Relaxed structures from a DFT study of interstitial O in amorphous InGaZnO4

They can include metastable forms and reference structures, such as a clean host or a free molecule. Learned potentials proposed many of the starting structures, and made any amorphous part.

A periodic cell (24 Ga, 24 In, 97 O and 24 Zn atoms), relaxed in r2SCAN:
169
Lattice="12.8387 0 0 0 12.8387 0 0 0 12.8387" pbc="T T T"
O 2.449 6.098 0.135
O 12.602 9.38 0.177
In 12.679 12.63 0.173
In 6.664 12.254 0.315
O 6.764 3.873 0.378
Zn 3.081 10.561 0.443
O 9.781 6.594 0.461
Zn 11.379 2.809 0.583
O 9.909 9.738 0.618
O 7.063 10.023 0.564
Ga 5.282 2.882 0.74
In 0.792 7.675 0.729
In 8.462 8.241 0.743
In 1.635 2.404 0.821
O 5.535 1.092 0.873
Zn 9.45 11.61 0.937
O 2.727 8.581 0.989
O 4.971 6.328 1.067
O 1.534 11.672 1.237
O 4.785 11.288 1.364
Zn 8.411 3.643 1.505
O 12.633 1.58 1.576
Ga 3.465 5.264 1.577
O 11.257 11.957 1.61
Zn 11.61 10.012 1.771
Zn 4.194 0.157 1.864
O 10.481 4.059 2.034
Zn 10.834 6.01 1.982
O 7.986 12.326 1.986
O 1.955 4.034 2.079
O 4.624 3.793 2.279
O 12.688 6.643 2.297
O 2.688 1.175 2.417
In 6.109 9.974 2.473
Zn 6.058 6.721 2.719
O 7.534 8.292 2.657
Ga 3.011 8.138 2.832
O 7.607 2.385 2.869
O 7.545 5.248 2.857
Ga 1.732 12.369 2.917
Zn 11.756 0.469 3.008
O 2.839 6.299 3.051
O 4.774 8.509 3.212
Ga 8.344 0.768 3.261
O 10.004 6.838 3.53
O 1.492 8.912 3.458
O 10.178 1.444 3.633
In 3.116 2.876 3.569
In 0.833 5.223 3.557
O 11.205 9.385 3.578
Ga 10.658 3.257 3.674
Zn 9.236 8.582 3.717
In 6.267 3.749 3.774
Zn 12.591 8.04 3.836
O 3.046 11.481 3.82
O 0.404 12.746 4.072
O 12.384 3.62 4.201
Ga 8.731 5.746 4.19
O 5.362 5.73 4.373
O 6.06 10.716 4.461
O 4.807 2.346 4.584
O 9.404 4.098 4.753
O 2.332 4.323 4.823
O 8.409 12.621 4.806
Zn 2.036 10.094 4.87
Ga 3.593 5.699 5.026
O 0.022 6.57 5.024
Zn 4.454 11.784 5.023
Zn 4.998 8.792 5.161
O 8.855 9.705 5.249
O 3.33 7.442 5.518
In 10.963 10.145 5.582
Ga 7.505 11.206 5.571
Zn 9.899 0.773 5.724
O 8.243 6.469 5.826
O 11.056 12.157 5.823
O 6.835 3.842 5.858
O 0.467 10.257 5.973
O 3.683 10.063 6.145
In 12.596 3.298 6.241
In 0.233 12.385 6.216
O 6.323 0.148 6.274
Ga 8.608 3.398 6.289
In 6.216 5.96 6.433
O 4.843 0.112 6.491
O 10.686 2.584 6.479
O 6.098 8.081 6.524
In 4.893 2.763 6.582
O 4.264 4.877 6.705
Zn 7.997 8.612 6.728
O 0.531 1.535 6.813
Ga 12.815 6.452 6.806
O 2.327 12.516 6.946
O 8.569 1.617 7.029
O 0.803 4.789 7.163
O 11.344 8.989 7.25
O 7.407 10.533 7.313
Zn 9.386 6.094 7.404
In 3.049 8.174 7.389
Ga 3.28 11.159 7.63
O 11.281 5.907 7.712
O 0.937 7.746 7.701
Ga 7.066 0.923 7.791
O 3.156 2.572 7.756
Ga 1.981 1.219 7.879
O 8.785 4.284 7.918
Ga 0.209 9.711 7.872
O 6.077 2.409 8.229
In 2.58 4.523 8.199
O 12.543 11.503 8.249
O 8.868 7.743 8.31
Zn 5.97 9.752 8.31
O 2.144 9.875 8.432
In 10.085 2.341 8.504
O 6.247 5.935 8.607
O 3.029 6.444 8.763
O 4.582 8.521 8.897
Zn 10.493 8.783 8.964
O 4.528 11.188 8.96
O 11.945 3.19 9.169
In 7.013 3.974 9.325
Ga 11.768 5.023 9.255
O 7.17 0.062 9.355
Ga 4.761 6.721 9.366
O 10.337 0.498 9.487
O 1.336 0.778 9.542
Ga 1.022 7.566 9.639
Ga 11.406 11.849 9.603
O 0.538 5.793 9.744
O 12.621 8.974 9.741
O 10.037 10.55 9.861
Zn 5.344 12.634 10
O 8.697 2.706 10.091
O 7.122 9.366 10.083
In 8.116 11.274 10.147
O 2.281 3.677 10.246
In 8.066 7.408 10.202
Zn 3.501 9.785 10.173
O 3.992 1.018 10.603
O 10.601 5.253 10.648
In 0.195 2.168 10.672
O 5.381 3.881 10.677
O 7.777 5.397 10.82
Ga 2.435 0.056 10.881
Ga 3.88 2.887 10.878
O 10.057 8.073 10.898
O 2.073 8.204 11.044
O 4.598 6.554 11.162
Zn 0.744 9.972 11.262
O 2.433 11.117 11.329
O 6.132 11.425 11.343
O 12.144 11.411 11.304
In 9.513 1.241 11.384
Zn 9.172 4.178 11.41
In 1.275 5.106 11.587
Zn 10.879 9.774 11.715
Ga 10.856 6.67 11.799
Ga 6.206 9.483 11.787
O 11.537 1.294 11.888
O 4.404 9.259 11.933
O 1.459 0.965 12.143
O 7.058 7.665 12.123
O 8.644 12.334 12.055
In 6.114 5.564 12.192
O 12.609 6.524 12.212
Ga 3.533 7.609 12.278
O 0.247 3.504 12.36
O 3.599 3.083 12.735
O 9.465 2.869 12.794

A periodic cell (24 Ga, 24 In, 97 O and 24 Zn atoms), relaxed in HSE06:
169
Lattice="12.8387 0 0 0 12.8387 0 0 0 12.8387" pbc="T T T"
O 2.461 6.09 0.108
O 12.605 9.364 0.184
In 12.684 12.636 0.182
In 6.664 12.258 0.338
O 6.76 3.885 0.379
Zn 3.072 10.562 0.446
O 9.805 6.636 0.468
Zn 11.383 2.819 0.589
O 9.9 9.757 0.616
O 7.053 10.034 0.578
Ga 5.286 2.885 0.731
In 0.791 7.661 0.727
In 8.468 8.259 0.747
In 1.636 2.408 0.815
O 5.543 1.096 0.871
Zn 9.458 11.633 0.931
O 2.716 8.567 0.972
O 4.982 6.306 1.057
O 1.534 11.691 1.245
O 4.779 11.287 1.373
Zn 8.404 3.628 1.505
O 12.643 1.588 1.573
Ga 3.467 5.265 1.565
O 11.268 11.961 1.606
Zn 11.602 10.015 1.774
Zn 4.195 0.167 1.854
O 10.483 4.054 2.047
Zn 10.826 6.011 1.996
O 8.002 12.357 1.975
O 1.96 4.033 2.067
O 4.627 3.787 2.27
O 12.699 6.633 2.296
O 2.69 1.188 2.418
In 6.092 9.955 2.469
O 7.538 8.291 2.642
Zn 6.066 6.697 2.71
Ga 3.011 8.127 2.812
O 7.607 2.382 2.881
O 7.546 5.233 2.883
Ga 1.733 12.391 2.924
Zn 11.763 0.476 3.005
O 2.838 6.296 3.032
O 4.766 8.503 3.203
Ga 8.35 0.77 3.271
O 9.994 6.82 3.546
O 1.51 8.906 3.459
O 10.183 1.444 3.641
In 3.127 2.887 3.553
In 0.836 5.214 3.552
O 11.218 9.371 3.588
Ga 10.657 3.255 3.685
Zn 9.235 8.565 3.727
In 6.263 3.741 3.775
Zn 12.616 8.029 3.842
O 3.035 11.503 3.83
O 0.403 12.751 4.077
O 12.379 3.628 4.212
Ga 8.734 5.723 4.211
O 5.353 5.715 4.366
O 6.072 10.711 4.434
O 4.797 2.367 4.59
O 9.408 4.078 4.773
O 2.334 4.324 4.795
O 8.41 12.613 4.805
Zn 2.033 10.102 4.864
Ga 3.592 5.694 5.021
O 0.036 6.552 5.027
Zn 4.466 11.755 5.02
Zn 4.976 8.761 5.16
O 8.868 9.697 5.248
O 3.321 7.428 5.527
In 10.963 10.148 5.575
Ga 7.51 11.187 5.552
Zn 9.901 0.761 5.732
O 6.832 3.84 5.849
O 8.247 6.442 5.841
O 11.065 12.148 5.833
O 0.468 10.27 5.978
O 3.683 10.057 6.143
In 12.596 3.278 6.236
In 0.234 12.386 6.221
O 6.313 0.131 6.286
Ga 8.592 3.394 6.3
In 6.212 5.939 6.419
O 4.866 0.102 6.474
O 10.701 2.568 6.504
O 6.098 8.035 6.488
In 4.885 2.776 6.581
O 4.251 4.864 6.687
Zn 7.975 8.598 6.726
O 0.552 1.531 6.795
Ga 12.823 6.426 6.808
O 8.57 1.616 7.031
O 2.317 12.505 6.979
O 0.797 4.76 7.169
O 11.338 9.024 7.254
O 7.381 10.502 7.277
Zn 9.383 6.09 7.427
In 3.039 8.158 7.39
Ga 3.273 11.141 7.628
O 11.287 5.904 7.717
O 0.928 7.734 7.699
Ga 7.062 0.923 7.783
O 3.157 2.571 7.752
Ga 1.982 1.221 7.883
O 8.781 4.273 7.924
Ga 0.201 9.724 7.872
O 6.085 2.416 8.208
In 2.584 4.518 8.187
O 8.854 7.742 8.332
Zn 5.965 9.782 8.336
O 12.541 11.512 8.265
O 2.14 9.854 8.419
In 10.078 2.347 8.507
O 6.21 5.883 8.575
O 3.037 6.433 8.742
O 4.586 8.51 8.872
Zn 10.471 8.816 8.955
O 4.511 11.181 8.965
O 11.921 3.197 9.207
O 7.154 0.032 9.329
In 7.002 3.975 9.322
Ga 11.766 5.029 9.263
Ga 4.764 6.715 9.344
O 10.359 0.525 9.51
O 1.332 0.814 9.553
Ga 1.007 7.575 9.629
Ga 11.4 11.857 9.613
O 0.53 5.805 9.75
O 12.624 8.987 9.739
O 10.019 10.577 9.87
Zn 5.336 12.625 10.009
O 8.691 2.708 10.09
O 7.13 9.391 10.106
O 2.32 3.714 10.236
In 8.09 7.441 10.235
Zn 3.49 9.772 10.167
In 8.111 11.298 10.193
O 3.981 1.019 10.598
O 10.598 5.282 10.649
In 0.163 2.155 10.683
O 5.403 3.859 10.697
O 7.763 5.425 10.803
Ga 2.423 0.068 10.883
Ga 3.885 2.889 10.877
O 10.073 8.087 10.903
O 2.084 8.204 11.015
O 4.622 6.569 11.145
Zn 0.739 9.98 11.261
O 2.425 11.128 11.325
O 12.138 11.42 11.316
In 9.518 1.267 11.39
Zn 9.164 4.197 11.383
O 6.141 11.442 11.367
In 1.285 5.102 11.569
Zn 10.884 9.782 11.722
Ga 10.871 6.685 11.805
Ga 6.204 9.494 11.8
O 11.53 1.294 11.911
O 4.405 9.256 11.926
O 1.449 0.967 12.147
O 7.076 7.684 12.133
O 8.639 12.373 12.056
In 6.113 5.563 12.179
O 12.622 6.517 12.212
Ga 3.525 7.607 12.247
O 0.266 3.502 12.34
O 3.602 3.065 12.732
O 9.473 2.898 12.78

A periodic cell (24 Ga, 24 In, 96 O and 24 Zn atoms), relaxed in r2SCAN:
168
Lattice="12.8387 0 0 0 12.8387 0 0 0 12.8387" pbc="T T T"
O 2.428 6.123 0.118
O 12.601 9.391 0.162
In 12.661 12.643 0.203
O 6.686 3.835 0.391
In 6.571 12.285 0.35
O 9.782 6.599 0.473
O 7.075 10.045 0.535
Zn 3.072 10.618 0.469
Zn 11.365 2.834 0.619
O 9.906 9.745 0.606
In 0.793 7.677 0.692
In 8.454 8.249 0.699
In 1.616 2.42 0.824
Ga 5.2 2.85 0.793
Zn 9.4 11.604 0.928
O 2.715 8.612 0.986
O 5.473 1.08 1.095
O 4.942 6.367 1.054
O 1.526 11.685 1.303
O 4.778 11.274 1.387
Zn 8.357 3.658 1.516
O 12.608 1.586 1.605
Ga 3.418 5.317 1.589
O 11.217 11.963 1.613
Zn 11.607 10.025 1.748
Zn 10.848 6.029 2
O 7.949 12.316 2.005
O 1.882 4.097 2.071
O 10.505 4.069 2.07
Zn 4.269 0.083 2.256
O 4.552 3.853 2.278
O 12.702 6.722 2.317
O 2.648 1.26 2.391
In 6.128 9.975 2.449
O 7.567 8.301 2.633
Zn 6.046 6.743 2.708
O 7.524 5.244 2.848
Ga 3.038 8.196 2.824
O 7.589 2.407 2.897
Ga 1.762 12.471 2.943
Zn 11.731 0.449 3.031
O 2.809 6.37 3.057
O 4.806 8.519 3.21
Ga 8.301 0.776 3.262
O 1.617 9.101 3.508
In 3.038 2.931 3.57
In 0.765 5.24 3.584
O 10.01 6.776 3.574
O 11.249 9.364 3.552
O 10.138 1.417 3.652
Ga 10.623 3.24 3.702
Zn 9.296 8.531 3.66
In 6.203 3.766 3.755
Zn 12.76 8.143 3.838
O 3.282 11.872 3.879
O 0.399 12.717 4.087
Ga 8.702 5.711 4.205
O 12.322 3.65 4.297
O 5.341 5.764 4.356
O 6.085 10.71 4.446
O 4.739 2.351 4.532
O 9.361 4.064 4.788
O 2.3 4.399 4.817
Zn 2.174 10.291 4.893
O 8.217 12.673 4.853
Ga 3.57 5.764 5.003
O 0.068 6.659 5.034
Zn 5.015 8.883 5.166
O 8.918 9.638 5.216
Zn 4.691 12.041 5.245
Ga 7.626 11.045 5.447
O 3.353 7.519 5.522
In 11.034 10.114 5.545
Zn 9.796 0.718 5.759
O 6.769 3.85 5.832
O 8.206 6.458 5.833
O 11.01 12.136 5.756
O 0.515 10.299 5.969
O 3.758 10.227 6.127
In 0.185 12.414 6.228
Ga 8.507 3.342 6.288
In 12.468 3.301 6.35
In 6.169 5.969 6.431
O 5.429 0.419 6.513
O 10.589 2.489 6.521
O 6.089 8.103 6.524
In 4.885 2.715 6.557
O 4.237 4.898 6.675
Zn 7.99 8.567 6.72
O 0.497 1.546 6.82
Ga 12.798 6.457 6.808
O 2.359 12.567 6.928
O 8.398 1.556 6.99
O 0.773 4.789 7.167
O 11.35 8.997 7.245
O 7.372 10.57 7.214
Zn 9.35 6.052 7.402
In 3.026 8.173 7.401
Ga 6.816 0.839 7.64
O 3.135 2.585 7.731
O 11.253 5.862 7.674
O 0.916 7.748 7.719
Ga 3.221 11.178 7.66
Ga 1.956 1.245 7.882
O 8.738 4.243 7.91
Ga 0.196 9.726 7.872
O 6.061 2.453 8.246
In 2.583 4.536 8.158
O 12.504 11.522 8.241
O 8.87 7.733 8.301
Zn 5.961 9.791 8.274
O 2.116 9.879 8.416
In 9.949 2.3 8.522
O 6.243 5.975 8.612
O 3.018 6.452 8.762
O 4.563 8.551 8.884
Zn 10.471 8.797 8.961
O 4.499 11.215 8.95
O 11.874 3.168 9.141
O 7.1 0.014 9.225
Ga 11.734 5.008 9.246
In 6.972 3.973 9.332
Ga 4.748 6.747 9.365
O 10.274 0.485 9.528
O 1.315 0.791 9.544
Ga 11.379 11.858 9.617
O 0.489 5.806 9.744
Ga 0.983 7.577 9.655
O 12.597 9.001 9.743
O 10.012 10.557 9.868
Zn 5.323 12.668 9.987
O 8.649 2.708 10.143
O 7.108 9.415 10.05
O 2.257 3.695 10.224
In 8.023 7.417 10.181
Zn 3.509 9.807 10.187
In 8.101 11.34 10.153
O 3.971 1.04 10.613
O 10.567 5.257 10.634
In 0.143 2.169 10.667
O 5.333 3.927 10.679
O 7.741 5.403 10.83
Ga 2.415 0.082 10.897
Ga 3.849 2.91 10.872
O 10.03 8.073 10.895
O 2.052 8.223 11.044
O 4.585 6.586 11.159
Zn 0.739 9.997 11.267
O 2.424 11.139 11.337
O 12.132 11.433 11.311
O 6.105 11.476 11.348
In 9.488 1.27 11.442
Zn 9.14 4.198 11.425
In 1.261 5.105 11.573
Zn 10.87 9.775 11.702
Ga 10.832 6.667 11.793
Ga 6.204 9.519 11.766
O 11.506 1.311 11.917
O 4.402 9.285 11.927
O 1.413 0.971 12.145
O 7.037 7.689 12.092
O 8.585 12.372 12.073
In 6.064 5.537 12.189
O 12.583 6.513 12.214
O 0.223 3.509 12.349
Ga 3.538 7.636 12.288
O 3.559 3.077 12.728
O 9.442 2.915 12.832

A periodic cell (24 Ga, 24 In, 97 O and 24 Zn atoms, charge -1, net moment 1 μB), relaxed in r2SCAN:
169
Lattice="12.8387 0 0 0 12.8387 0 0 0 12.8387" pbc="T T T"
O 2.455 6.106 0.15
O 12.575 9.379 0.216
In 6.621 12.182 0.168
In 12.658 12.628 0.227
O 6.787 3.874 0.413
O 9.811 6.636 0.502
O 7.021 9.949 0.466
Zn 3.054 10.618 0.487
Zn 11.396 2.813 0.623
O 5.553 1.076 0.676
Ga 5.305 2.86 0.712
In 0.807 7.689 0.726
In 8.46 8.269 0.726
O 9.868 9.815 0.707
In 1.671 2.387 0.824
O 2.743 8.605 0.975
O 4.994 6.301 1.089
Zn 9.359 11.696 1.153
O 4.756 11.291 1.316
O 1.502 11.664 1.317
Zn 8.446 3.574 1.535
O 12.669 1.597 1.587
Ga 3.477 5.267 1.584
O 11.221 12 1.685
Zn 11.596 10.053 1.798
Zn 4.439 0.208 2.042
Zn 10.855 6.048 2.03
O 1.969 4.051 2.084
O 10.507 4.091 2.072
O 7.623 12.029 2.106
O 4.643 3.75 2.29
O 12.722 6.693 2.328
O 2.748 1.187 2.389
In 6.207 10.087 2.459
Zn 6.084 6.807 2.715
O 7.588 8.344 2.658
Ga 3.074 8.191 2.817
O 7.578 2.348 2.914
O 7.573 5.284 2.865
Ga 1.837 12.397 2.968
Zn 11.803 0.521 3.062
O 2.869 6.342 3.051
O 4.844 8.542 3.161
Ga 7.466 0.569 3.365
O 1.592 8.999 3.494
O 5.562 0.418 3.63
In 3.12 2.862 3.567
In 0.863 5.259 3.585
O 10.032 6.875 3.584
O 11.24 9.421 3.619
Ga 10.697 3.296 3.719
In 6.283 3.811 3.749
Zn 9.26 8.631 3.735
O 10.357 1.522 3.773
Zn 12.689 8.132 3.848
O 3.142 11.622 4.001
O 0.474 12.773 4.101
Ga 8.748 5.779 4.206
O 12.401 3.738 4.295
O 5.395 5.782 4.376
O 6.109 10.562 4.541
O 4.796 2.386 4.689
O 9.409 4.141 4.788
O 2.415 4.352 4.808
O 8.278 12.586 4.792
Zn 2.139 10.184 4.915
Ga 3.612 5.78 4.972
O 0.115 6.658 5.034
Zn 4.72 12.06 5.026
Zn 5.045 8.897 5.144
O 8.877 9.723 5.31
Zn 9.817 0.77 5.523
O 3.407 7.511 5.495
In 10.968 10.193 5.611
Ga 7.426 11.225 5.727
O 6.822 3.93 5.846
O 8.25 6.517 5.848
O 11.034 12.2 5.897
O 0.522 10.312 6.007
O 3.701 10.034 6.23
In 0.239 12.422 6.221
In 12.512 3.291 6.319
Ga 8.586 3.369 6.274
In 6.222 6.062 6.446
O 5.994 12.524 6.445
O 10.611 2.597 6.552
In 4.886 3.061 6.627
O 6.161 8.193 6.576
O 4.233 5.06 6.739
Zn 8.137 8.564 6.736
O 0.551 1.552 6.838
Ga 12.803 6.456 6.798
O 8.437 1.574 6.908
O 2.483 12.605 6.939
O 0.798 4.792 7.129
O 11.361 9.014 7.263
Zn 9.385 6.022 7.412
In 3.018 8.182 7.369
O 7.559 10.49 7.504
Ga 6.875 0.827 7.57
Ga 3.253 11.147 7.65
O 3.148 2.657 7.748
O 11.284 5.853 7.691
O 0.933 7.741 7.702
Ga 2.016 1.259 7.894
O 8.722 4.245 7.924
Ga 0.213 9.734 7.889
O 6.031 2.376 8.167
Zn 5.933 9.572 8.188
In 2.489 4.559 8.27
O 8.96 7.684 8.333
O 12.556 11.526 8.288
In 9.987 2.252 8.504
O 2.114 9.89 8.472
O 6.218 5.921 8.615
O 2.959 6.465 8.829
O 4.51 8.48 8.893
O 4.536 11.174 8.94
Zn 10.561 8.751 9.017
O 7.183 0.118 9.227
O 11.883 3.166 9.194
In 7.004 3.906 9.328
Ga 11.738 5 9.272
Ga 4.728 6.697 9.384
O 10.305 0.47 9.527
O 1.354 0.8 9.545
Ga 1.047 7.537 9.635
In 8.012 11.123 9.616
Ga 11.378 11.834 9.621
O 0.522 5.759 9.75
O 12.615 8.938 9.739
O 9.99 10.545 9.838
Zn 5.384 12.639 9.942
O 7.085 9.199 9.978
O 8.69 2.68 10.126
In 8.103 7.326 10.196
Zn 3.506 9.818 10.173
O 2.279 3.668 10.272
O 3.994 0.989 10.574
O 10.56 5.325 10.635
In 0.159 2.141 10.688
O 5.389 3.827 10.678
O 7.766 5.334 10.805
Ga 2.431 0.041 10.89
Ga 3.878 2.855 10.884
O 10.045 8.117 10.962
O 2.026 8.184 11.086
O 4.58 6.505 11.18
O 6.25 11.346 11.155
Zn 0.689 9.943 11.29
O 12.089 11.389 11.336
In 9.485 1.206 11.435
Zn 9.194 4.169 11.411
O 2.401 11.104 11.352
In 1.276 5.098 11.614
Ga 6.233 9.424 11.685
Ga 10.866 6.705 11.833
Zn 10.746 9.872 11.778
O 11.526 1.27 11.914
O 4.427 9.231 11.857
O 1.447 0.939 12.15
O 7.088 7.593 12.106
In 6.135 5.557 12.212
O 12.611 6.503 12.24
Ga 3.526 7.622 12.26
O 8.631 12.453 12.328
O 0.254 3.487 12.366
O 3.603 3.098 12.736
O 9.505 2.9 12.811

A periodic cell (24 Ga, 24 In, 97 O and 24 Zn atoms, charge -1, net moment 1 μB), relaxed in HSE06:
169
Lattice="12.8387 0 0 0 12.8387 0 0 0 12.8387" pbc="T T T"
O 2.465 6.099 0.127
O 12.585 9.364 0.227
In 6.632 12.186 0.179
In 12.658 12.635 0.24
O 6.786 3.893 0.409
O 9.834 6.682 0.512
O 7.014 9.957 0.475
Zn 3.043 10.621 0.498
Zn 11.402 2.825 0.624
O 5.572 1.083 0.674
Ga 5.313 2.867 0.693
In 0.807 7.674 0.73
In 8.463 8.29 0.735
O 9.862 9.832 0.71
In 1.673 2.39 0.819
O 2.734 8.591 0.964
O 5.002 6.291 1.078
Zn 9.364 11.715 1.159
O 4.755 11.294 1.323
O 1.501 11.682 1.331
Zn 8.445 3.563 1.523
O 12.678 1.607 1.584
Ga 3.481 5.271 1.573
O 11.234 12.002 1.69
Zn 11.592 10.055 1.803
Zn 4.427 0.225 2.008
Zn 10.846 6.051 2.044
O 1.98 4.05 2.071
O 10.508 4.088 2.083
O 7.618 12.031 2.119
O 4.653 3.752 2.275
O 12.733 6.683 2.332
O 2.75 1.202 2.393
In 6.196 10.083 2.457
O 7.59 8.352 2.65
Zn 6.084 6.797 2.711
Ga 3.078 8.182 2.804
O 7.583 2.346 2.915
O 7.569 5.277 2.888
O 2.873 6.339 3.036
Ga 1.838 12.418 2.978
Zn 11.813 0.53 3.063
O 4.842 8.543 3.154
Ga 7.497 0.573 3.364
In 3.142 2.878 3.549
O 1.61 8.989 3.5
O 5.574 0.417 3.623
In 0.866 5.248 3.579
O 10.017 6.86 3.6
O 11.253 9.407 3.633
Ga 10.694 3.298 3.729
In 6.282 3.804 3.743
Zn 9.257 8.619 3.746
O 10.368 1.526 3.787
Zn 12.711 8.118 3.862
O 3.132 11.639 4.013
O 0.479 12.787 4.111
Ga 8.743 5.763 4.227
O 12.398 3.741 4.298
O 5.389 5.775 4.373
O 6.108 10.56 4.532
O 4.801 2.381 4.668
O 9.414 4.131 4.806
O 2.412 4.352 4.78
O 8.279 12.586 4.798
Zn 2.139 10.187 4.916
Ga 3.61 5.775 4.965
O 0.126 6.632 5.041
Zn 4.716 12.044 5.037
Zn 5.037 8.886 5.144
O 8.882 9.718 5.316
Zn 9.828 0.765 5.534
O 3.404 7.497 5.505
In 10.963 10.194 5.605
Ga 7.418 11.22 5.718
O 6.82 3.925 5.829
O 8.243 6.499 5.863
O 11.043 12.189 5.893
O 0.526 10.326 6.015
O 3.7 10.024 6.238
In 0.237 12.421 6.223
In 12.522 3.266 6.302
Ga 8.572 3.368 6.282
In 6.21 6.043 6.435
O 6.006 12.53 6.433
O 10.628 2.597 6.577
In 4.881 3.048 6.601
O 6.157 8.166 6.567
O 4.222 5.032 6.71
Zn 8.126 8.548 6.732
O 0.558 1.54 6.835
Ga 12.814 6.424 6.803
O 8.446 1.578 6.908
O 2.474 12.589 6.973
O 0.785 4.756 7.15
O 11.359 9.046 7.263
Zn 9.383 6.019 7.433
In 3.003 8.163 7.368
O 7.537 10.473 7.491
Ga 6.88 0.831 7.561
O 3.151 2.642 7.728
O 11.288 5.858 7.703
O 0.924 7.726 7.7
Ga 3.24 11.124 7.66
Ga 2.015 1.254 7.901
O 8.713 4.239 7.926
Ga 0.205 9.75 7.89
O 6.039 2.385 8.133
In 2.504 4.541 8.244
Zn 5.913 9.543 8.174
O 12.548 11.535 8.303
O 8.955 7.685 8.352
In 9.987 2.265 8.511
O 2.102 9.867 8.464
O 6.173 5.866 8.58
O 2.962 6.439 8.802
O 4.494 8.454 8.877
O 4.522 11.152 8.946
Zn 10.555 8.775 9.011
O 7.169 0.095 9.203
O 11.86 3.177 9.242
In 6.989 3.907 9.319
Ga 11.739 5.01 9.282
Ga 4.718 6.676 9.369
O 10.332 0.506 9.549
O 1.352 0.833 9.56
Ga 1.031 7.547 9.627
In 7.984 11.102 9.576
Ga 11.364 11.841 9.629
O 12.613 8.948 9.737
O 0.512 5.776 9.763
O 9.961 10.572 9.829
Zn 5.376 12.617 9.948
O 7.076 9.194 9.983
O 8.681 2.683 10.119
In 8.134 7.353 10.227
Zn 3.493 9.798 10.175
O 2.321 3.702 10.256
O 3.986 0.982 10.573
O 10.557 5.359 10.636
In 0.128 2.126 10.701
O 5.413 3.797 10.696
O 7.752 5.363 10.78
Ga 2.42 0.049 10.897
Ga 3.884 2.853 10.88
O 10.062 8.134 10.969
O 2.039 8.183 11.057
O 4.599 6.508 11.167
O 6.277 11.351 11.167
Zn 0.681 9.948 11.295
O 12.072 11.393 11.346
In 9.488 1.232 11.44
Zn 9.186 4.188 11.377
O 2.392 11.111 11.353
In 1.288 5.094 11.596
Ga 6.234 9.433 11.691
Ga 10.883 6.723 11.842
Zn 10.744 9.884 11.786
O 11.52 1.269 11.938
O 4.432 9.22 11.851
O 7.112 7.605 12.118
O 1.436 0.935 12.158
In 6.143 5.569 12.203
O 12.624 6.494 12.247
Ga 3.523 7.617 12.238
O 0.277 3.484 12.345
O 8.624 12.526 12.377
O 3.606 3.076 12.73
O 9.518 2.935 12.79
